Relaxed surfaces of Pd2Ga2O7 (P2/m)

Miller indices refer to the conventional cell with roughly a = 10.2 Å, b = 3.1 Å, c = 15.1 Å, beta = 91.5°. A slab's termination, or an adsorbate's site, needn't be the most stable one. Unless it was free, the lattice is the bulk crystal's, which may come from another functional.

A (001) slab (8 Ga, 28 O and 8 Pd atoms), relaxed in r2SCAN with the first 18 atoms held:
44
Lattice="3.0848 0 0 0 10.134 0 0 0 28.1537" pbc="T T F"
O 1.542 3.371 11.746
Pd 1.542 7.088 11.83
O 0 8.369 11.766
O 0 5.838 11.94
O 1.542 0.455 11.994
Pd 0 4.039 12.808
O 0 2.276 13.622
Ga 1.542 1.115 13.772
O 1.542 7.512 13.795
O 1.542 4.495 14.03
O 0 10.076 14.438
Ga 0 8.211 14.498
Ga 1.542 3.609 15.718
O 1.542 1.747 15.76
O 0 7.353 16.18
Ga 0 0.569 16.41
O 0 4.346 16.403
O 1.542 9.557 16.633
O 0 10.03 7.217
O 1.542 2.548 7.824
O 1.542 5.438 7.76
Ga 0 1.544 7.873
O 0 7.751 7.861
Ga 1.542 8.86 7.892
Pd 0 6.042 8.821
O 1.542 9.745 9.592
Pd 1.542 3.118 9.813
O 0 4.347 9.81
O 0 1.78 9.86
O 1.542 6.838 9.872
Pd 0 10.104 10.824
Pd 1.542 7.789 17.406
O 0 1.119 18.222
O 1.542 3.418 18.303
O 1.542 5.977 18.334
Pd 0 4.663 18.354
O 0 8.122 18.636
Pd 1.542 1.745 19.353
O 1.542 0.02 20.29
O 0 5.212 20.342
Ga 1.542 6.226 20.317
Ga 0 9.053 20.311
O 0 2.326 20.421
O 1.542 7.873 20.988

A (103) slab (24 Ga, 84 O and 24 Pd atoms), relaxed in r2SCAN with the first 56 atoms held:
132
Lattice="3.0848 0 0 0 34.5138 0 0 0 28.9489" pbc="T T F"
Ga 1.542 8.276 11.595
O 1.542 12.627 11.572
O 0 2.023 11.738
Ga 0 28.739 12.007
O 0 33.047 11.984
O 1.542 22.774 12.167
O 1.542 18.913 12.35
O 0 8.64 12.533
Ga 0 12.948 12.51
O 0 5.15 12.78
O 1.542 29.06 12.945
Ga 1.542 33.411 12.922
Ga 1.542 15.998 13.186
O 1.542 25.505 13.218
O 0 14.652 13.272
Ga 0 1.933 13.63
O 0 11.442 13.648
O 0 17.108 13.559
Pd 0 19.049 13.598
O 0 21.047 13.604
O 1.542 0.59 13.699
O 1.542 3.061 13.93
Pd 1.542 5.002 14.015
O 1.542 7.001 13.955
Pd 1.542 22.219 14.051
O 1.542 31.875 14.053
O 0 27.402 14.395
Pd 0 8.143 14.474
Pd 0 25.4 14.474
O 0 23.399 14.554
Pd 1.542 11.285 14.934
O 1.542 18.925 14.895
Pd 1.542 28.582 14.897
O 1.542 9.285 14.994
O 1.542 13.225 15.019
O 1.542 15.697 15.25
O 0 4.845 15.301
Ga 0 14.353 15.319
O 0 29.754 15.345
Pd 0 31.752 15.351
O 0 33.693 15.39
O 0 1.634 15.677
O 1.542 25.296 15.73
Ga 1.542 0.288 15.763
Ga 1.542 17.39 16.027
O 1.542 21.741 16.003
O 0 11.136 16.169
Ga 0 3.339 16.439
O 0 7.647 16.415
O 1.542 31.888 16.599
O 1.542 28.027 16.782
Ga 0 22.062 16.942
O 0 17.753 16.965
O 0 14.264 17.211
O 1.542 3.66 17.377
Ga 1.542 8.01 17.354
O 1.542 3.734 7.041
O 0 24.131 7.477
O 1.542 10.136 7.77
Ga 0 3.762 7.89
O 0 30.536 8.175
Ga 1.542 24.198 8.325
O 0 7.922 8.58
O 0 5.502 8.842
Ga 1.542 6.798 8.841
O 1.542 16.157 8.819
Pd 0 9.876 8.951
O 0 11.913 9.041
O 1.542 28.346 8.993
O 0 2.345 9.197
O 1.542 25.942 9.245
Ga 0 27.222 9.255
Pd 1.542 30.294 9.359
O 1.542 32.303 9.481
Pd 1.542 13.028 9.605
O 1.542 22.748 9.616
O 0 18.217 9.91
O 1.542 0.197 9.994
Pd 0 16.205 10.035
Pd 0 33.45 9.975
O 0 14.198 10.134
O 1.542 9.584 10.258
Pd 1.542 19.384 10.438
O 0 20.647 10.438
Pd 1.542 2.142 10.468
O 1.542 4.078 10.693
O 0 30.025 10.661
O 1.542 6.605 10.782
Ga 0 5.152 10.872
Pd 0 22.608 10.9
O 0 24.554 11.031
O 0 27.052 11.207
O 1.542 16.184 11.306
Ga 1.542 25.61 11.318
O 1.542 0.103 17.643
Ga 1.542 25.19 17.631
O 0 23.749 17.742
O 0 26.246 17.918
Pd 0 28.193 18.049
Ga 0 11.135 18.077
O 1.542 9.681 18.166
O 1.542 12.209 18.256
O 0 20.775 18.288
Pd 1.542 14.145 18.481
O 0 30.154 18.511
Pd 1.542 31.417 18.511
O 1.542 6.703 18.69
O 0 2.089 18.815
Pd 0 0.082 18.914
O 1.542 16.089 18.955
Pd 0 17.351 18.973
O 0 32.583 19.039
Pd 1.542 3.258 19.343
O 1.542 28.053 19.333
O 1.542 18.498 19.468
Pd 1.542 20.506 19.59
Ga 0 23.579 19.694
O 1.542 24.859 19.704
O 0 13.941 19.751
O 0 4.374 19.908
Pd 0 6.411 19.998
O 1.542 22.455 19.956
O 1.542 0.13 20.13
Ga 1.542 9.489 20.108
O 0 10.784 20.107
O 0 8.365 20.369
Ga 1.542 26.602 20.624
O 0 20.264 20.774
Ga 0 12.524 21.059
O 1.542 6.151 21.178
O 0 26.67 21.471
O 1.542 12.553 21.908

A (100) slab (16 Ga, 56 O and 16 Pd atoms), relaxed in r2SCAN with the first 57 atoms held:
88
Lattice="3.0848 0 0 0 15.1068 0 0 0 35.3454" pbc="T T F"
O 1.542 9.274 11.435
O 0 3.618 11.671
Pd 0 0 11.766
O 0 11.489 11.861
O 1.542 5.833 12.098
O 1.542 13.952 12.271
Ga 0 9.545 12.57
Ga 1.542 12.204 13.005
O 0 7.837 13.39
O 0 1.021 13.49
Ga 0 3.757 13.533
O 1.542 10.244 13.72
Pd 1.542 6.68 13.845
O 0 12.402 14.158
O 1.542 3.083 14.261
O 0 5.473 14.318
Pd 1.542 1.138 14.767
O 1.542 14.323 15.173
O 1.542 7.682 15.577
Ga 1.542 10.364 15.578
Pd 0 13.29 15.885
O 0 1.301 16.011
O 0 9.711 16.344
O 1.542 12.089 16.392
Pd 0 7.767 16.829
O 1.542 3.445 17.265
O 0 5.823 17.313
O 0 14.233 17.646
Pd 0 2.244 17.772
Ga 1.542 5.17 18.079
O 1.542 7.852 18.08
O 1.542 1.211 18.484
Pd 1.542 14.396 18.89
O 0 10.061 19.339
O 1.542 12.451 19.396
O 0 3.132 19.499
Pd 1.542 8.854 19.812
O 1.542 5.29 19.938
Ga 0 11.777 20.125
O 0 14.513 20.168
O 0 7.696 20.268
Ga 1.542 3.33 20.653
Ga 0 5.989 21.087
O 1.542 1.582 21.387
O 1.542 9.701 21.56
O 0 4.045 21.796
Pd 0 0.427 21.891
O 0 11.916 21.986
O 1.542 6.26 22.223
O 1.542 14.379 22.396
Ga 0 9.972 22.695
Ga 1.542 12.631 23.13
O 0 8.265 23.515
O 0 1.448 23.615
Ga 0 4.184 23.658
O 1.542 10.671 23.845
Pd 1.542 7.107 23.97
O 1.542 3.076 7.255
O 0 5.605 7.366
O 0 13.661 7.553
Pd 0 1.876 7.682
O 1.542 0.661 7.827
Ga 1.542 4.908 7.882
Pd 1.542 14.011 8.727
O 0 9.669 9.251
O 1.542 12.07 9.282
O 0 2.536 9.466
Pd 1.542 8.46 9.691
O 1.542 4.826 9.834
O 0 7.238 9.951
Ga 0 11.44 9.988
O 0 14.163 10.018
Ga 1.542 2.922 10.566
Ga 0 5.555 10.919
O 1.542 1.149 11.251
O 0 12.964 24.206
O 1.542 3.502 24.372
O 0 5.905 24.467
Pd 1.542 1.56 24.91
O 1.542 8.194 25.668
Ga 1.542 10.569 25.718
O 1.542 14.872 25.834
Pd 0 13.645 25.984
O 0 1.861 26.096
O 1.542 12.396 26.378
O 0 10.081 26.611
Pd 0 8.079 26.961
O 1.542 7.87 28.125

A (105) slab (32 Ga, 112 O and 32 Pd atoms), relaxed in r2SCAN with the first 89 atoms held:
176
Lattice="3.0848 0 0 0 53.4805 0 0 0 28.5703" pbc="T T F"
Pd 1.542 29.915 11.421
Pd 0 0 11.488
Ga 1.542 17.364 11.49
Pd 0 26.74 11.488
Ga 1.542 36.116 11.487
O 0 4.438 11.625
Pd 1.542 23.566 11.556
Ga 0 40.875 11.615
Pd 1.542 50.273 11.598
Ga 0 20.476 11.685
Pd 0 47.072 11.676
O 1.542 21.638 11.794
O 1.542 27.953 11.812
Ga 1.542 43.995 11.776
O 0 51.52 11.899
O 1.542 19.163 11.975
O 0 45.151 11.96
O 0 42.682 12.084
O 1.542 13.078 12.234
O 0 36.63 12.352
O 1.542 6.75 12.508
O 1.542 0.105 12.744
O 0 29.973 12.664
O 1.542 16.038 12.86
O 0 23.625 12.85
O 0 39.578 12.987
O 1.542 47.165 12.977
O 1.542 9.617 13.092
O 0 33.23 13.173
O 1.542 2.972 13.329
O 0 26.572 13.485
O 1.542 50.125 13.603
O 0 20.521 13.753
O 0 11.683 13.938
O 0 18.052 13.877
O 1.542 44.04 13.861
O 1.542 35.25 14.025
O 1.542 41.564 14.043
Ga 1.542 19.208 14.061
O 0 5.284 14.211
Pd 1.542 12.929 14.238
Pd 0 16.131 14.16
Ga 0 22.328 14.222
Ga 0 42.726 14.152
Pd 0 9.722 14.348
Pd 0 36.462 14.348
Pd 1.542 39.637 14.281
Ga 1.542 45.838 14.347
Ga 1.542 27.086 14.35
Pd 1.542 33.288 14.416
Pd 0 3.313 14.537
Pd 1.542 6.515 14.459
O 0 14.16 14.485
Ga 0 30.198 14.545
Ga 0 50.597 14.475
Ga 1.542 0.236 14.636
O 1.542 31.36 14.654
O 1.542 37.675 14.672
O 0 1.392 14.82
O 0 7.762 14.759
O 1.542 28.885 14.835
O 0 52.404 14.944
O 1.542 22.8 15.094
O 0 46.352 15.212
O 1.542 16.472 15.368
O 0 39.695 15.524
O 1.542 9.827 15.604
O 1.542 25.76 15.72
O 0 33.347 15.71
O 1.542 3.406 15.837
O 0 49.3 15.847
O 1.542 19.339 15.953
O 0 42.952 16.033
O 1.542 12.694 16.189
O 0 36.294 16.345
O 1.542 6.366 16.463
O 0 30.243 16.613
O 1.542 0.281 16.721
O 0 27.774 16.737
O 0 21.405 16.798
Ga 1.542 28.93 16.921
O 1.542 44.972 16.885
O 1.542 51.286 16.903
Pd 0 25.853 17.02
Ga 0 52.448 17.012
O 0 15.006 17.072
Pd 1.542 22.651 17.098
Ga 0 32.05 17.082
Pd 1.542 49.359 17.141
O 1.542 49.712 7.205
O 1.542 37.314 7.412
O 1.542 42.982 7.595
O 1.542 30.849 7.784
O 0 0.772 8.017
O 0 45.407 8.142
O 0 51.868 8.063
O 0 47.883 8.256
O 0 39.277 8.398
Pd 0 49.914 8.406
Ga 1.542 52.935 8.357
Pd 1.542 46.644 8.488
Ga 0 31.037 8.616
O 0 35.265 8.566
Pd 0 37.25 8.618
Pd 0 43.504 8.721
Pd 1.542 40.415 8.899
Ga 1.542 34.197 9.007
Ga 0 2.208 9.067
O 0 32.928 9.22
O 1.542 3.196 9.294
O 0 41.605 9.399
O 1.542 50.402 9.627
O 1.542 43.935 9.914
O 1.542 37.179 9.959
O 1.542 6.137 10.057
O 0 29.832 10.133
O 1.542 53.442 10.207
O 0 23.439 10.342
O 1.542 47.051 10.43
O 0 17.128 10.637
O 0 8.295 10.879
O 0 10.672 10.891
O 1.542 40.137 10.895
O 1.542 34.346 10.959
O 0 1.968 11.065
O 1.542 25.54 11.121
Ga 1.542 9.347 11.211
O 1.542 31.848 11.233
Pd 0 6.367 11.257
Ga 0 32.931 11.298
O 0 49.044 11.342
Pd 1.542 3.25 11.374
Ga 0 12.102 11.933
Ga 1.542 37.282 16.667
Ga 1.542 2.09 17.229
Pd 0 19.453 17.223
Pd 0 46.155 17.214
Pd 1.542 16.263 17.316
Pd 1.542 43.053 17.323
Ga 0 6.751 17.363
Pd 0 13.039 17.4
Ga 0 40.038 17.395
Ga 1.542 9.979 17.523
O 0 23.865 17.455
O 1.542 47.402 17.529
O 0 11.086 17.635
O 1.542 41.106 17.638
O 0 17.476 17.694
O 1.542 38.707 17.724
O 0 2.895 17.92
O 0 8.573 17.854
O 1.542 32.263 17.943
O 1.542 26.017 18.232
O 1.542 19.667 18.423
O 0 49.374 18.43
O 0 43.225 18.526
O 1.542 13.147 18.687
O 0 5.722 18.902
O 0 52.426 18.908
O 1.542 1.374 19.298
O 0 46.239 19.289
Ga 1.542 47.25 19.533
O 1.542 9.987 19.613
Ga 0 8.709 19.809
Pd 0 2.511 19.891
Pd 1.542 53.013 20.054
Pd 1.542 5.655 20.235
Ga 1.542 11.881 20.183
O 1.542 7.645 20.261
Ga 0 50.051 20.264
O 1.542 3.618 20.46
O 1.542 48.701 20.569
O 1.542 51.116 20.676
O 0 12.112 21.001
O 0 0.175 21.145
O 0 5.598 21.442

A (100) slab (32 Ga, 112 O and 32 Pd atoms), relaxed in r2SCAN:
176
Lattice="6.1695 0 0 0 15.1068 0 0 0 34.5299" pbc="T T F"
O 1.526 2.719 7.576
O 4.644 2.719 7.576
Pd 0 7.181 7.615
O 0 5.213 7.701
O 3.085 5.203 7.696
O 3.085 14.247 8.015
O 0 14.252 8.016
O 1.48 8.105 8.061
O 4.689 8.105 8.061
Pd 0 1.668 8.328
Pd 3.085 1.674 8.318
Ga 1.61 4.486 8.393
Ga 4.56 4.486 8.393
O 1.55 0.885 9.244
O 4.62 0.885 9.244
Pd 1.544 14.094 9.292
Pd 4.625 14.094 9.292
O 1.544 12.09 9.528
O 4.626 12.09 9.528
O 3.085 9.76 9.608
O 0 9.77 9.651
O 0 2.924 9.766
O 3.085 2.92 9.767
Pd 1.544 8.532 9.981
Pd 4.625 8.532 9.981
O 1.534 4.9 10.265
O 4.636 4.9 10.265
O 0 7.313 10.337
O 3.085 7.296 10.258
Ga 0 11.525 10.342
Ga 3.085 11.506 10.336
O 0 14.01 10.589
O 3.085 14.011 10.59
Ga 1.541 3.007 11.081
Ga 4.629 3.007 11.081
Ga 0 5.691 11.342
Ga 3.085 5.714 11.313
O 1.541 1.255 11.823
O 4.628 1.255 11.823
O 1.555 9.164 11.833
O 4.615 9.164 11.833
O 3.085 3.674 12.15
O 0 3.678 12.157
O 0 11.497 12.216
O 3.085 11.5 12.213
Pd 0 0.039 12.258
Pd 3.085 0.039 12.257
O 1.548 5.997 12.447
O 4.621 5.997 12.447
O 1.542 14.002 12.773
O 4.627 14.002 12.773
Ga 0 9.552 12.893
Ga 3.085 9.559 12.912
Ga 1.543 12.201 13.396
Ga 4.627 12.201 13.396
O 0 7.912 13.861
O 3.085 7.912 13.87
O 0 1.085 13.972
O 3.085 1.084 13.972
Ga 0 3.774 14.027
Ga 3.085 3.779 14.017
O 1.542 10.265 14.084
O 4.628 10.265 14.084
Pd 1.543 6.734 14.249
Pd 4.626 6.734 14.249
O 0 12.42 14.537
O 3.085 12.419 14.537
O 0 5.521 14.698
O 3.085 5.522 14.704
O 1.545 3.127 14.762
O 4.625 3.127 14.762
Pd 1.543 1.172 15.245
Pd 4.627 1.172 15.245
O 1.542 14.345 15.603
O 4.627 14.345 15.603
Ga 1.542 10.34 15.949
Ga 4.628 10.34 15.949
O 1.541 7.67 16.017
O 4.628 7.67 16.017
Pd 0 13.285 16.277
Pd 3.085 13.285 16.277
O 0 1.321 16.488
O 3.085 1.319 16.489
O 0 9.705 16.739
O 3.085 9.705 16.738
O 1.542 12.074 16.761
O 4.627 12.074 16.761
Pd 0 7.767 17.265
Pd 3.085 7.767 17.264
O 1.542 3.46 17.769
O 4.627 3.46 17.769
O 0 5.828 17.792
O 3.085 5.829 17.791
O 0 14.215 18.041
O 3.085 14.213 18.042
Pd 0 2.249 18.253
Pd 3.085 2.249 18.253
O 1.543 7.864 18.513
O 4.626 7.864 18.513
Ga 1.543 5.194 18.581
Ga 4.627 5.194 18.581
O 1.542 1.189 18.927
O 4.627 1.189 18.927
Pd 1.542 14.362 19.284
Pd 4.628 14.362 19.284
O 0 10.012 19.826
O 3.085 10.013 19.832
O 1.54 12.407 19.768
O 4.63 12.407 19.768
O 0 3.115 19.993
O 3.085 3.114 19.993
Pd 1.542 8.8 20.28
Pd 4.628 8.8 20.28
O 1.543 5.269 20.446
O 4.626 5.269 20.446
Ga 0 11.755 20.513
Ga 3.085 11.76 20.502
O 3.085 14.449 20.558
O 0 14.45 20.558
O 0 7.622 20.66
O 3.085 7.622 20.669
Ga 1.542 3.333 21.134
Ga 4.627 3.333 21.134
Ga 0 5.975 21.618
Ga 3.085 5.982 21.636
O 1.542 1.531 21.757
O 4.627 1.531 21.757
O 1.536 9.537 22.082
O 4.633 9.537 22.082
Pd 0 0.388 22.273
Pd 3.085 0.388 22.271
O 0 4.034 22.317
O 3.085 4.037 22.313
O 0 11.86 22.38
O 3.085 11.856 22.372
O 1.53 6.37 22.697
O 4.64 6.37 22.697
O 1.543 14.279 22.707
O 4.626 14.279 22.707
Ga 0 9.82 23.217
Ga 3.085 9.843 23.188
Ga 1.544 12.527 23.449
Ga 4.625 12.527 23.449
O 0 1.523 23.94
O 3.085 1.524 23.941
Ga 0 4.028 24.194
Ga 3.085 4.009 24.188
O 3.085 8.221 24.193
O 0 8.238 24.272
O 1.551 10.634 24.265
O 4.618 10.634 24.265
Pd 1.541 7.002 24.549
Pd 4.629 7.002 24.549
O 0 12.614 24.762
O 3.085 12.61 24.764
O 0 5.774 24.922
O 3.085 5.764 24.879
O 1.541 3.443 25.002
O 4.628 3.443 25.002
Pd 1.541 1.44 25.238
Pd 4.629 1.44 25.238
O 1.535 14.649 25.286
O 4.634 14.649 25.286
Ga 1.475 11.048 26.137
Ga 4.694 11.048 26.137
Pd 0 13.86 26.212
Pd 3.085 13.866 26.202
O 0 1.286 26.515
O 3.085 1.282 26.513
O 1.605 7.429 26.469
O 4.565 7.429 26.469
O 0 10.331 26.833
O 3.085 10.321 26.829
Pd 3.085 8.353 26.915
O 1.559 12.815 26.953
O 4.611 12.815 26.953
